Relaxed point defects in ZnAlON (Pca21)

Each is one defect in a periodic cell, named by the atoms that it adds and removes. Nearby atoms may have rearranged, and its site needn't be the most stable one. Unless it was free, the lattice is the bulk crystal's, which may come from another functional.

O in place of one Al atom (Al15N16O17Zn16, charge -2, atomic moments summing to 0.8 μB), loosely relaxed in r2SCAN+rVV10:
64
Lattice="-5.4662 -6.2967 5.0872 5.4662 -6.2967 5.0872 -5.4662 6.2967 5.0872" pbc="T T T"
O 0.368 -2.26 2.048
Al -0.495 -0.727 2.527
N -0.562 -0.713 4.406
N -3.282 0.706 4.386
O -0.379 -4.02 4.559
O -3.117 -2.243 4.558
O -4.145 -6.105 5.044
Zn 0.418 -2.27 5.034
Al 0.437 -5.556 5.086
Zn 3.169 -4.065 5.054
Zn -2.322 -3.932 5.137
Zn -5.072 -2.251 5.091
Al -2.288 -0.718 5.054
Al -4.997 0.757 5.095
Zn -2.322 2.259 5.095
Zn -4.991 4.188 5.096
N 3.228 -6.985 6.947
N -2.255 -0.671 6.891
N -2.188 -6.967 6.976
N 0.509 -5.583 6.951
O 0.391 -2.282 7.03
N -4.955 0.701 6.962
O 0.334 -8.574 7.147
O -2.362 -3.998 7.148
O 3.057 -4.006 7.116
O -5.1 -2.231 7.146
O -2.396 2.274 7.124
N -4.941 -5.582 7.244
Zn -5.899 -3.993 7.495
Zn -3.133 -8.557 7.635
Zn 2.275 -8.565 7.61
Al -0.465 -7.026 7.645
Al 2.247 -5.542 7.612
Al -0.51 -0.776 7.584
Al -3.217 0.742 7.629
Zn -5.889 2.293 7.601
Al -3.198 -5.543 7.664
Zn -0.389 -3.978 7.68
Zn -3.136 -2.231 7.694
Al -5.951 -0.724 7.655
N -0.799 -1.074 9.311
N -8.501 0.776 9.389
N -0.523 -6.944 9.499
N -3.226 -5.576 9.546
N -6.02 -0.695 9.518
N -3.309 0.681 9.493
O -0.497 -10.111 9.646
O -3.114 -8.542 9.66
O -5.878 -4.032 9.667
O -0.325 -4.014 9.693
O -8.518 -2.286 9.651
O -3.254 -2.298 9.718
Al -5.011 -5.551 10.107
Zn -2.271 -3.961 10.129
Al -2.249 -7.03 10.164
Zn -5.158 -2.302 10.207
Al -2.318 -0.775 10.163
Al -7.77 -0.727 10.204
N -2.201 -6.985 12.027
N -4.96 -5.625 12.006
O -2.369 -3.996 12.18
Al -3.221 -5.535 12.617
Zn -3.162 -8.551 12.704
Zn -5.856 -4.104 12.861

N in place of one Zn atom (Al16N17O16Zn15, charge +1), loosely relaxed in r2SCAN+rVV10:
64
Lattice="-5.4662 -6.2967 5.0872 5.4662 -6.2967 5.0872 -5.4662 6.2967 5.0872" pbc="T T T"
O 0.363 -2.276 2.027
Al -0.47 -0.728 2.522
N -0.49 -0.662 4.383
N -3.252 0.69 4.41
O -2.915 -2.254 4.484
O -0.375 -3.997 4.574
N -5.246 -1.968 5.004
Al -5.031 -5.522 5.066
Al 0.524 -5.444 5.064
Zn -2.385 -3.985 5.079
Zn 3.165 -4.047 5.097
Zn 0.343 -2.261 5.093
Al -2.218 -0.748 5.062
Zn -2.26 2.28 5.081
Zn -5.076 4.042 5.088
Al -4.824 0.946 5.236
Al -0.447 -7.092 6.806
N 3.266 -6.973 6.936
N -4.925 -5.604 6.935
N 0.547 -5.571 6.939
N -2.184 -0.679 6.926
O 0.392 -8.614 6.997
N -2.252 -7.018 6.959
N -4.953 0.692 7.028
O -2.363 -4.037 7.126
O 3.088 -4.023 7.133
O 0.361 -2.288 7.127
O -2.388 2.272 7.103
Zn -5.872 -4.02 7.546
Zn -3.137 -2.264 7.542
Zn -3.162 -8.599 7.65
Zn 2.303 -8.549 7.631
Al -3.202 -5.558 7.623
Al 2.269 -5.565 7.625
Zn -0.439 -4.035 7.625
O -5.1 -2.249 7.561
Al -0.462 -0.739 7.623
Al -3.165 0.729 7.642
Zn -5.922 2.315 7.657
Al -5.941 -0.719 7.788
N -3.218 -5.618 9.5
N -0.518 -0.699 9.484
N -8.758 0.719 9.49
N -3.255 0.679 9.486
O -0.472 -10.395 9.584
O -5.838 -4.063 9.643
O -3.012 -2.287 9.634
O -3.121 -8.586 9.698
O -0.361 -4.072 9.679
O -8.586 -2.294 9.665
N -6.025 -0.649 9.735
N -0.417 -7.352 9.811
Zn -4.951 -2.361 9.901
Al -4.991 -5.549 10.163
Zn -2.32 -4.019 10.191
Al -7.861 -0.728 10.165
Al -2.243 -0.745 10.165
Al -2.492 -7.069 10.315
N -4.92 -5.619 12.017
N -2.183 -6.985 12.114
O -2.368 -4.024 12.198
Zn -3.171 -8.6 12.733
Al -3.222 -5.519 12.733
Zn -5.866 -4.02 12.711

N in place of one Zn atom (Al16N17O16Zn15, charge -3), loosely relaxed in r2SCAN+rVV10:
64
Lattice="-5.4662 -6.2967 5.0872 5.4662 -6.2967 5.0872 -5.4662 6.2967 5.0872" pbc="T T T"
O 0.367 -2.256 2.066
Al -0.473 -0.734 2.564
N -0.51 -0.671 4.422
N -3.264 0.656 4.388
O -2.808 -2.335 4.459
O -0.333 -4.008 4.609
Al 0.48 -5.57 5.014
Al -5.009 -5.572 5.073
Zn -2.338 -4.047 5.088
Zn 3.21 -4.021 5.078
Zn 0.404 -2.262 5.09
Al -2.276 -0.786 5.062
Zn -2.335 2.23 5.089
Zn -5.04 3.979 5.112
Al -4.973 0.562 5.155
N -5.539 -1.278 5.422
N -2.228 -7.002 6.879
N 3.278 -6.988 6.946
N -4.928 -5.633 6.945
N 0.555 -5.612 6.881
N -2.196 -0.684 6.941
O 0.374 -8.573 7.017
N -4.901 0.815 7.023
O -2.332 -4.069 7.147
O 3.085 -4.033 7.136
O 0.34 -2.3 7.136
O -2.349 2.282 7.126
Al -5.886 -0.816 7.312
Al -0.465 -7.06 7.491
Zn -3.129 -8.567 7.629
Zn 2.271 -8.566 7.644
Al -3.197 -5.591 7.639
Al 2.256 -5.578 7.615
Zn -5.869 -4.04 7.56
Zn -3.115 -2.29 7.565
Al -0.47 -0.746 7.635
Al -3.187 0.756 7.648
Zn -0.381 -4.096 7.691
O -5.016 -2.36 7.692
Zn -5.916 2.296 7.675
N -0.702 -6.779 9.266
N -6.034 -0.618 9.418
N -3.291 -5.633 9.504
N -0.503 -0.754 9.499
N -8.751 0.686 9.489
N -3.226 0.67 9.503
O -0.433 -10.47 9.611
O -3.107 -8.591 9.665
O -5.88 -4.067 9.7
O -0.304 -4.06 9.712
O -8.559 -2.298 9.661
O -3.013 -2.308 9.691
Zn -5.054 -2.254 9.887
Al -7.72 -0.736 10.102
Al -2.219 -7.09 10.203
Al -5.003 -5.548 10.194
Zn -2.274 -4.084 10.151
Al -2.237 -0.765 10.174
N -2.294 -6.976 12.066
N -4.958 -5.603 12.053
O -2.381 -4.034 12.194
Zn -3.154 -8.576 12.716
Al -3.229 -5.547 12.721
Zn -5.836 -3.975 12.768

N in place of one Al atom (Al15N17O16Zn16, charge +2), loosely relaxed in r2SCAN+rVV10:
64
Lattice="-5.4662 -6.2967 5.0872 5.4662 -6.2967 5.0872 -5.4662 6.2967 5.0872" pbc="T T T"
O 0.362 -2.311 2.026
Al -0.515 -0.833 2.518
N -0.527 -0.657 4.361
N -3.27 0.695 4.425
O -0.463 -4.028 4.615
O -3.094 -2.26 4.592
Zn 3.164 -3.989 5.039
Al 0.461 -5.533 5.093
Zn -2.425 -4.016 5.101
Zn 0.356 -2.265 5.101
Zn -5.075 -2.214 5.054
Al -2.256 -0.724 5.1
Al -5.009 0.75 5.089
Zn -2.248 2.239 5.06
Zn -4.952 3.869 5.14
N -4.746 -6.051 5.215
N -4.84 -5.819 6.545
N -2.199 -7.032 6.954
N 3.255 -6.974 6.967
N 0.523 -5.583 6.955
N -2.15 -0.672 7.002
N -4.937 0.701 6.954
O 0.374 -8.547 7.058
O -2.404 -4.021 7.093
O 3.104 -4.041 7.114
O -5.069 -2.25 7.129
O -2.365 2.283 7.082
O 0.349 -2.233 7.195
Zn -5.909 -3.967 7.437
Zn 2.28 -8.552 7.637
Al -0.453 -7.033 7.629
Al -3.124 -5.574 7.583
Al 2.248 -5.545 7.649
Zn -0.429 -4.014 7.618
Zn -3.126 -2.243 7.634
Al -5.948 -0.721 7.611
Al -0.408 -0.658 7.608
Al -3.198 0.765 7.617
Zn -3.127 -8.608 7.686
Zn -5.91 2.233 7.665
N -3.295 -5.577 9.428
N -0.568 -6.932 9.487
O -5.788 -4.003 9.493
N -6.021 -0.66 9.482
N -3.26 0.713 9.489
O -8.558 -2.305 9.64
O -0.46 -10.133 9.661
O -3.18 -8.533 9.698
O -0.409 -4.005 9.67
O -2.969 -2.216 9.678
N -0.237 -0.487 9.658
N -9.042 0.557 9.651
Al -5.011 -5.512 10.123
Zn -5.005 -2.258 10.119
Al -2.297 -7.015 10.162
Zn -2.351 -4.024 10.203
Al -7.683 -0.867 10.217
Al -2.254 -0.647 10.227
N -4.971 -5.527 11.993
N -2.242 -6.96 12.057
O -2.417 -4.051 12.335
Zn -3.14 -8.589 12.67
Al -3.295 -5.575 12.699
Zn -5.882 -3.978 12.825

N in place of one Al atom (Al15N17O16Zn16, charge -2), loosely relaxed in r2SCAN+rVV10:
64
Lattice="-5.4662 -6.2967 5.0872 5.4662 -6.2967 5.0872 -5.4662 6.2967 5.0872" pbc="T T T"
O 0.376 -2.272 2.055
Al -0.42 -0.711 2.47
N -0.514 -0.63 4.33
N -3.284 0.713 4.35
O -3.078 -2.241 4.518
N -3.318 -5.566 4.58
O -0.417 -4.011 4.559
Zn 3.133 -4.041 5.03
Zn 0.401 -2.252 4.971
Al -2.267 -0.699 4.986
Zn -2.308 2.26 5.05
Al 0.424 -5.535 5.087
Zn -5.021 -2.216 5.107
Al -4.988 0.761 5.103
Zn -4.979 4.376 5.08
Zn -2.372 -3.969 5.161
N -4.469 -6.184 5.405
N -4.7 -5.694 6.791
N -2.255 -0.643 6.808
N 3.298 -6.953 6.911
N -2.139 -6.994 7.011
N 0.529 -5.565 6.954
O 0.431 -2.271 6.955
N -4.949 0.698 6.968
O 3.129 -4.012 7.091
O -2.372 2.28 7.105
O 0.353 -8.572 7.158
O -2.313 -3.978 7.188
O -5.058 -2.229 7.165
Zn -5.776 -4.064 7.258
Al -0.537 -0.811 7.528
Zn -3.125 -8.565 7.633
Zn 2.312 -8.549 7.569
Al 2.277 -5.524 7.583
Al -3.207 0.744 7.595
Zn -5.903 2.283 7.588
Al -0.424 -7.022 7.669
Al -3.077 -5.54 7.682
Zn -0.344 -3.924 7.745
Al -5.947 -0.727 7.661
Zn -3.011 -2.197 7.788
N -0.994 -1.377 9.143
N -0.53 -6.941 9.526
N -3.25 -5.558 9.528
N -6.066 -0.654 9.522
N -3.311 0.681 9.471
O -5.86 -4.061 9.566
O -8.51 -2.282 9.631
O -0.499 -10.083 9.709
O -3.114 -8.517 9.665
O -0.344 -4.038 9.737
O -3.354 -2.319 9.817
Al -2.355 -0.808 10.136
Al -2.262 -7.001 10.204
Al -4.998 -5.515 10.173
Zn -2.27 -3.946 10.18
Zn -5.25 -2.306 10.192
Al -7.792 -0.733 10.251
N -2.227 -6.94 12.082
N -4.982 -5.618 12.056
O -2.411 -4.045 12.286
Zn -3.133 -8.57 12.686
Al -3.29 -5.554 12.819
Zn -5.857 -4.076 12.908

N in place of one Al atom (Al15N17O16Zn16, charge +3, atomic moments summing to 0.8 μB), loosely relaxed in r2SCAN+rVV10:
64
Lattice="-5.4662 -6.2967 5.0872 5.4662 -6.2967 5.0872 -5.4662 6.2967 5.0872" pbc="T T T"
O 0.353 -2.31 2.011
Al -0.511 -0.83 2.516
N -0.515 -0.657 4.36
N -3.262 0.687 4.425
O -0.456 -4.032 4.613
O -3.091 -2.256 4.6
Al 0.456 -5.539 5.095
Zn -2.399 -4.02 5.106
Zn 3.109 -3.981 5.051
Zn 0.344 -2.269 5.107
Zn -5 -2.211 5.094
Al -2.237 -0.719 5.105
Al -4.987 0.751 5.098
Zn -2.261 2.243 5.063
Zn -4.966 3.855 5.127
N -4.747 -6.043 5.214
N -4.845 -5.8 6.541
N -2.205 -7.034 6.955
N 3.259 -6.974 6.968
N 0.522 -5.586 6.964
N -2.149 -0.668 7.005
N -4.938 0.69 6.955
O 0.391 -8.554 7.065
O -2.405 -4.015 7.093
O 3.111 -4.043 7.102
O -5.071 -2.255 7.114
O -2.369 2.286 7.086
O 0.349 -2.234 7.197
Zn -5.922 -3.957 7.506
Zn 2.309 -8.561 7.629
Al -0.455 -7.047 7.597
Al -3.123 -5.569 7.579
Al 2.252 -5.55 7.65
Zn -0.432 -4.012 7.611
Zn -3.114 -2.241 7.643
Al -5.95 -0.723 7.623
Al -0.408 -0.662 7.609
Al -3.2 0.764 7.617
Zn -3.156 -8.603 7.669
Zn -5.904 2.232 7.662
N -3.278 -5.582 9.43
N -0.571 -6.973 9.484
O -5.783 -4.004 9.518
N -6.019 -0.67 9.49
N -3.255 0.711 9.495
O -0.535 -9.985 9.582
O -8.569 -2.306 9.641
N -9.044 0.571 9.648
O -3.192 -8.546 9.689
O -0.414 -4.038 9.663
O -2.965 -2.219 9.68
N -0.24 -0.47 9.654
Al -5.002 -5.519 10.127
Zn -4.989 -2.256 10.121
Al -2.323 -7.036 10.178
Zn -2.351 -4.023 10.214
Al -7.687 -0.872 10.217
Al -2.25 -0.654 10.232
N -4.966 -5.524 12
N -2.24 -6.971 12.06
O -2.408 -4.058 12.337
Zn -3.148 -8.595 12.682
Al -3.285 -5.577 12.705
Zn -5.893 -3.969 12.746

N in place of one Al atom (Al15N17O16Zn16, charge +1, atomic moments summing to 0.7 μB), loosely relaxed in r2SCAN+rVV10:
64
Lattice="-5.4662 -6.2967 5.0872 5.4662 -6.2967 5.0872 -5.4662 6.2967 5.0872" pbc="T T T"
O 0.359 -2.326 2.037
Al -0.484 -0.817 2.506
N -0.525 -0.657 4.361
N -3.264 0.69 4.423
O -0.468 -4.032 4.619
O -3.088 -2.26 4.596
Zn 3.151 -3.986 5.046
Zn -2.24 2.242 5.049
Al 0.457 -5.54 5.091
Zn -2.454 -4.046 5.091
Zn 0.349 -2.265 5.106
Zn -5.066 -2.201 5.065
Al -2.249 -0.726 5.102
Al -5.002 0.758 5.089
Zn -4.989 3.934 5.11
N -4.782 -5.973 5.206
N -4.859 -5.775 6.608
N -2.189 -7.039 6.958
N 3.268 -6.97 6.965
N 0.527 -5.586 6.956
N -2.154 -0.677 7.004
N -4.941 0.691 6.955
O 0.385 -8.546 7.062
O -2.4 -4.03 7.099
O 3.112 -4.034 7.118
O -5.081 -2.258 7.135
O -2.367 2.276 7.082
O 0.347 -2.233 7.189
Zn -5.848 -4.054 7.361
Zn 2.298 -8.547 7.632
Al -0.451 -7.035 7.632
Al -3.148 -5.59 7.573
Al 2.258 -5.542 7.644
Zn -0.429 -4.016 7.621
Zn -3.133 -2.254 7.633
Al -5.954 -0.731 7.62
Al -0.412 -0.657 7.642
Al -3.202 0.761 7.619
Zn -3.138 -8.609 7.67
Zn -5.909 2.232 7.663
N -3.295 -5.577 9.431
N -0.566 -6.925 9.493
O -5.782 -4.006 9.495
N -6.031 -0.665 9.49
N -3.265 0.714 9.491
O -0.485 -10.093 9.645
O -8.553 -2.325 9.648
N -8.993 0.545 9.642
O -3.186 -8.529 9.696
O -0.395 -4.005 9.674
O -2.965 -2.211 9.677
N -0.265 -0.531 9.653
Al -5.01 -5.514 10.131
Zn -5.013 -2.262 10.111
Al -2.299 -7.013 10.164
Zn -2.343 -4.024 10.196
Al -7.718 -0.85 10.212
Al -2.217 -0.637 10.215
N -4.969 -5.532 12.002
N -2.243 -6.955 12.058
O -2.415 -4.049 12.315
Zn -3.133 -8.588 12.686
Al -3.295 -5.569 12.733
Zn -5.881 -3.981 12.821

N in place of one Al atom (Al15N17O16Zn16, charge -1, atomic moments summing to 0.7 μB), loosely relaxed in r2SCAN+rVV10:
64
Lattice="-5.4662 -6.2967 5.0872 5.4662 -6.2967 5.0872 -5.4662 6.2967 5.0872" pbc="T T T"
O 0.382 -2.289 2.045
Al -0.441 -0.745 2.452
N -0.521 -0.633 4.319
N -3.282 0.722 4.369
O -3.095 -2.23 4.529
N -3.36 -5.549 4.611
O -0.437 -4.01 4.583
Zn 3.135 -4.045 5.024
Zn 0.386 -2.243 5.009
Al -2.267 -0.699 5.006
Zn -2.267 2.258 5.043
Al 0.424 -5.535 5.087
Zn -5.045 -2.21 5.073
Al -4.997 0.768 5.095
Zn -5.018 4.144 5.07
Zn -2.376 -3.935 5.164
N -4.302 -6.211 5.481
N -4.715 -5.681 6.755
N -2.244 -0.67 6.848
N 3.277 -6.958 6.922
N -2.151 -7.001 7.004
N 0.528 -5.581 6.952
O 0.392 -2.272 7.009
N -4.96 0.705 6.959
O 0.358 -8.576 7.126
O 3.128 -4.022 7.095
O -5.085 -2.228 7.141
O -2.368 2.272 7.094
O -2.332 -3.978 7.184
Zn -5.804 -4.049 7.265
Zn -3.122 -8.583 7.648
Zn 2.305 -8.545 7.583
Al 2.271 -5.531 7.598
Al -0.523 -0.776 7.571
Al -5.961 -0.719 7.646
Al -3.213 0.743 7.596
Zn -5.907 2.275 7.624
Al -0.43 -7.035 7.658
Al -3.071 -5.542 7.688
Zn -0.363 -3.97 7.687
Zn -3.116 -2.208 7.704
N -0.784 -1.025 9.303
N -0.545 -6.93 9.515
N -3.258 -5.57 9.519
O -5.825 -4.047 9.515
N -6.062 -0.658 9.51
N -3.324 0.69 9.467
O -8.528 -2.297 9.639
O -0.485 -10.11 9.71
O -3.131 -8.527 9.677
O -0.367 -4.015 9.709
O -3.25 -2.297 9.737
Al -2.32 -0.76 10.138
Al -2.274 -7.012 10.204
Al -5.004 -5.518 10.156
Zn -2.304 -3.976 10.205
Zn -5.173 -2.298 10.16
Al -7.767 -0.78 10.244
N -4.988 -5.598 12.031
N -2.245 -6.946 12.087
O -2.421 -4.052 12.309
Zn -3.147 -8.582 12.685
Al -3.309 -5.565 12.797
Zn -5.871 -4.067 12.896

Zn in place of one O atom (Al16N16O15Zn17, charge +4), loosely relaxed in r2SCAN+rVV10:
64
Lattice="-5.4662 -6.2967 5.0872 5.4662 -6.2967 5.0872 -5.4662 6.2967 5.0872" pbc="T T T"
O 0.387 -2.314 2.012
Al -0.425 -0.789 2.524
N -0.445 -0.72 4.381
N -3.262 0.673 4.449
O -0.38 -4.054 4.575
O -3.146 -2.248 4.653
Al -2.141 -0.723 4.97
Al -5.025 0.847 4.998
Al -5.017 -5.593 5.072
Al 0.468 -5.553 5.146
Zn -2.34 -4.048 5.089
Zn 3.103 -4.036 5.131
Zn 0.449 -2.311 5.093
Zn -2.348 2.287 5.102
Zn -5.053 4.043 5.073
Zn -4.195 -1.177 6.209
N -4.926 -5.611 6.939
N -2.303 -0.744 6.931
N -4.94 0.593 6.935
N -2.221 -6.998 6.992
N 3.283 -6.98 7.013
N 0.525 -5.613 6.996
O -2.358 -4.046 7.118
O 0.325 -2.286 7.115
O -2.431 2.264 7.124
O 0.348 -8.597 7.234
O 3.071 -4.016 7.167
Zn 2.359 -8.585 7.544
Al -0.5 -7.012 7.611
Al -3.205 -5.563 7.65
Zn -0.394 -4.031 7.617
Al -0.467 -0.756 7.627
Zn -3.15 -8.568 7.669
Al 2.246 -5.569 7.656
Zn -6.037 -4.288 7.728
Al -3.196 0.777 7.721
Zn -5.9 2.342 7.669
Al -6.218 -0.402 7.825
Zn -2.711 -2.389 7.93
Zn 0.306 -8.746 9.482
N -3.231 -5.606 9.508
N -0.575 -0.717 9.48
N -8.747 0.674 9.503
N -3.288 0.673 9.543
O -0.451 -10.426 9.616
N -0.494 -6.997 9.551
N -6.019 -0.709 9.578
O -3.076 -8.59 9.691
O -5.835 -4.033 9.67
O -0.413 -3.977 9.664
O -8.582 -2.287 9.684
O -3.109 -2.286 9.8
Al -2.277 -7.057 10.19
Al -4.956 -5.575 10.16
Zn -5.073 -2.3 10.187
Al -7.79 -0.763 10.232
Al -2.264 -0.718 10.242
Zn -2.325 -4.072 10.255
N -4.992 -5.63 12.012
N -2.281 -6.994 12.053
O -2.366 -4.059 12.271
Zn -5.981 -4.101 12.606
Al -3.301 -5.553 12.735
Zn -3.201 -8.576 12.757

Zn in place of one O atom (Al16N16O15Zn17, charge -2), relaxed in r2SCAN+rVV10:
64
Lattice="-5.4662 -6.2967 5.0872 5.4662 -6.2967 5.0872 -5.4662 6.2967 5.0872" pbc="T T T"
O 0.337 -2.234 2.057
Al -0.441 -0.663 2.561
O -2.932 -2.224 4.376
N -0.473 -0.666 4.415
N -3.278 0.674 4.415
O -0.324 -4.02 4.587
Zn -5.047 -2.246 4.856
Al 0.464 -5.589 5.075
Al -5.008 -5.441 5.08
Zn 3.155 -4.017 5.071
Zn -2.339 -3.929 5.125
Zn 0.407 -2.269 5.118
Al -2.219 -0.737 5.067
Al -5.005 0.692 5.097
Zn -5.076 4.062 5.11
Zn -2.453 2.293 5.161
N -2.282 -6.98 6.948
N 0.48 -5.683 6.919
N -2.089 -0.614 6.934
N 3.314 -6.892 6.987
N -4.966 -5.444 6.978
Zn -4.863 -2.896 6.984
N -4.951 0.627 6.96
O -2.153 -4.087 7.139
O 2.737 -4.06 7.058
O 0.361 -8.563 7.196
O 0.371 -2.247 7.165
O -2.488 2.286 7.157
Zn 2.319 -8.543 7.454
Al -0.531 -7.07 7.569
Al 2.151 -5.629 7.637
Al -3.196 -5.478 7.637
Al -6.009 -0.803 7.618
Al -3.214 0.693 7.641
Zn -5.849 2.254 7.65
Zn -3.183 -8.541 7.662
Zn -0.273 -4.052 7.659
Al -0.404 -0.686 7.669
Zn -2.883 -2.229 7.755
Zn -6.425 -4.072 7.952
N -0.59 -6.918 9.417
O -0.47 -10.371 9.455
N -3.271 -5.574 9.497
Zn -4.942 -2.381 9.454
N -6.037 -0.669 9.492
N -0.487 -0.637 9.53
N -8.721 0.75 9.535
N -3.27 0.667 9.494
O -3.114 -8.547 9.685
O -0.291 -4.022 9.709
O -8.603 -2.239 9.677
O -2.89 -2.266 9.913
O -5.953 -4.089 9.998
Al -2.273 -7.013 10.16
Al -4.969 -5.561 10.238
Zn -2.26 -4.062 10.191
Al -7.749 -0.714 10.182
Al -2.204 -0.669 10.23
N -2.244 -6.92 12.017
N -4.862 -5.609 12.078
O -2.308 -4.022 12.227
Zn -5.912 -4.009 12.526
Zn -3.109 -8.524 12.709
Al -3.175 -5.503 12.763

Zn in place of one O atom (Al16N16O15Zn17, charge -4), loosely relaxed in r2SCAN+rVV10:
64
Lattice="-5.4662 -6.2967 5.0872 5.4662 -6.2967 5.0872 -5.4662 6.2967 5.0872" pbc="T T T"
O 0.328 -2.308 2.095
Al -0.451 -0.767 2.585
O -2.786 -2.183 4.306
N -0.458 -0.604 4.434
N -3.253 0.706 4.414
N -3.281 -5.514 4.47
O -0.209 -4.006 4.63
Zn 3.09 -4.031 5.042
Zn -2.285 2.321 5.018
Al 0.473 -5.59 5.076
Al -5.05 -5.547 5.063
Zn 0.397 -2.25 5.121
Al -2.203 -0.716 5.068
Al -4.987 0.763 5.107
Zn -5.029 4.048 5.148
Zn -3.087 -3.73 5.473
Zn -4.888 -2.564 6.84
N -4.915 -5.751 6.912
N 0.535 -5.723 6.917
N -2.102 -0.629 6.932
N -2.244 -7.017 6.955
N 3.321 -6.915 6.964
O 2.756 -4.059 7.004
N -4.958 0.807 6.951
O -2.486 2.275 7.104
O 0.414 -2.264 7.152
O -2.109 -4.163 7.288
Zn 2.332 -8.553 7.443
O 0.367 -8.573 7.548
Zn -3.175 -8.576 7.636
Al -0.527 -7.028 7.619
Al 2.204 -5.617 7.634
Zn -6.131 -4.247 7.648
Zn -0.226 -4.066 7.6
Al -5.958 -0.649 7.582
Al -3.227 0.706 7.612
Al -3.21 -5.543 7.651
Al -0.41 -0.741 7.659
Zn -2.888 -2.289 7.782
Zn -5.936 2.282 7.78
Zn -5.057 -2.418 9.238
O -0.568 -10.515 9.428
N -0.615 -6.807 9.445
N -3.29 -5.579 9.513
N -0.523 -0.736 9.503
N -6.055 -0.633 9.483
N -3.274 0.622 9.463
Zn 0.315 -8.601 9.722
O -3.092 -8.519 9.673
O -0.269 -3.98 9.669
O -8.572 -2.21 9.675
O -2.962 -2.293 9.907
Zn -2.23 -4.068 10.141
Al -2.274 -6.986 10.199
Al -7.743 -0.658 10.189
Al -2.23 -0.713 10.207
Al -4.955 -5.51 10.283
O -5.806 -3.93 10.328
N -2.244 -6.884 12.05
N -4.857 -5.674 12.117
O -2.345 -4.028 12.189
Zn -5.932 -4.049 12.476
Zn -3.011 -8.547 12.71
Al -3.189 -5.493 12.799

Zn in place of one O atom (Al16N16O15Zn17, charge -1, atomic moments summing to 0.6 μB), loosely relaxed in r2SCAN+rVV10:
64
Lattice="-5.4662 -6.2967 5.0872 5.4662 -6.2967 5.0872 -5.4662 6.2967 5.0872" pbc="T T T"
O 0.358 -2.248 2.048
Al -0.455 -0.716 2.554
O -2.935 -2.235 4.383
N -0.486 -0.668 4.411
N -3.279 0.676 4.415
O -0.338 -4.009 4.588
Zn -5.024 -2.232 4.798
Al 0.469 -5.559 5.085
Al -5.019 -5.464 5.074
Zn 3.162 -4.017 5.079
Zn -2.339 -3.948 5.098
Zn 0.407 -2.266 5.113
Al -2.233 -0.74 5.065
Al -5.01 0.708 5.087
Zn -5.06 4.055 5.1
Zn -2.459 2.288 5.165
N -2.274 -6.975 6.949
N 0.501 -5.63 6.928
N -2.116 -0.631 6.94
N 3.297 -6.921 6.975
N -4.976 -5.49 6.974
Zn -4.901 -2.785 6.955
N -4.945 0.674 6.957
O -2.235 -4.059 7.142
O 2.916 -4.055 7.116
O 0.357 -8.55 7.196
O 0.368 -2.258 7.157
O -2.462 2.288 7.16
Zn 2.306 -8.552 7.469
Al -0.518 -7.04 7.562
Al 2.183 -5.606 7.638
Al -3.209 -5.505 7.642
Al -6.015 -0.679 7.649
Al -3.209 0.716 7.645
Zn -3.161 -8.546 7.672
Zn -0.326 -4.04 7.665
Al -0.413 -0.699 7.668
Zn -5.864 2.286 7.652
Zn -2.838 -2.245 7.765
Zn -6.248 -4.253 7.983
N -0.59 -6.903 9.409
O -0.46 -10.369 9.479
N -3.279 -5.582 9.5
Zn -5.001 -2.367 9.464
N -0.502 -0.657 9.526
N -6.039 -0.641 9.507
N -8.733 0.739 9.532
N -3.27 0.678 9.5
O -3.11 -8.553 9.699
O -0.315 -4.012 9.702
O -8.583 -2.246 9.666
O -2.944 -2.27 9.823
O -5.955 -4.101 9.979
Al -2.266 -7.016 10.162
Al -4.971 -5.579 10.249
Zn -2.276 -4.062 10.197
Al -7.757 -0.713 10.187
Al -2.223 -0.684 10.219
N -2.237 -6.944 12.028
N -4.881 -5.616 12.082
O -2.326 -4.03 12.22
Zn -5.906 -4.001 12.544
Zn -3.122 -8.546 12.711
Al -3.191 -5.516 12.761

Zn in place of one O atom (Al16N16O15Zn17, charge -3, atomic moments summing to 0.6 μB), loosely relaxed in r2SCAN+rVV10:
64
Lattice="-5.4662 -6.2967 5.0872 5.4662 -6.2967 5.0872 -5.4662 6.2967 5.0872" pbc="T T T"
O 0.336 -2.285 2.08
Al -0.453 -0.744 2.584
O -2.785 -2.183 4.292
N -0.455 -0.63 4.431
N -3.262 0.689 4.425
N -3.282 -5.532 4.47
O -0.27 -4.017 4.635
Al 0.465 -5.582 5.087
Al -5.049 -5.521 5.077
Zn 3.115 -4.026 5.071
Zn 0.38 -2.27 5.121
Al -2.198 -0.718 5.072
Al -4.993 0.727 5.111
Zn -2.364 2.311 5.073
Zn -5.049 4.037 5.135
Zn -2.905 -3.773 5.38
Zn -4.847 -2.596 6.822
N 0.519 -5.703 6.931
N -2.085 -0.607 6.938
N -2.259 -7.008 6.96
N 3.318 -6.905 6.968
N -4.94 -5.66 6.95
N -4.955 0.759 6.963
O 2.794 -4.067 7.073
O -2.482 2.286 7.115
O 0.401 -2.257 7.161
O -2.145 -4.131 7.252
Zn 2.341 -8.554 7.424
O 0.364 -8.581 7.477
Al -0.531 -7.037 7.611
Al 2.189 -5.628 7.65
Zn -6.182 -4.161 7.644
Zn -0.253 -4.057 7.625
Al -5.985 -0.658 7.621
Al -3.218 0.71 7.63
Zn -3.18 -8.566 7.666
Al -3.208 -5.532 7.659
Al -0.399 -0.713 7.662
Zn -2.868 -2.248 7.788
Zn -5.904 2.285 7.764
Zn -5.006 -2.395 9.261
O -0.552 -10.496 9.42
N -0.606 -6.861 9.45
N -3.273 -5.582 9.514
N -0.512 -0.716 9.513
N -6.045 -0.65 9.5
N -3.276 0.643 9.484
Zn 0.359 -8.626 9.7
O -3.104 -8.536 9.695
O -0.28 -4.007 9.681
O -8.582 -2.22 9.677
O -2.954 -2.289 9.918
O -5.867 -4.001 10.114
Al -2.274 -7.003 10.197
Zn -2.234 -4.07 10.17
Al -7.746 -0.681 10.195
Al -2.224 -0.699 10.215
Al -4.955 -5.533 10.251
N -2.244 -6.901 12.054
N -4.856 -5.636 12.089
O -2.326 -4.032 12.205
Zn -5.94 -4.045 12.462
Zn -3.062 -8.54 12.716
Al -3.187 -5.492 12.792
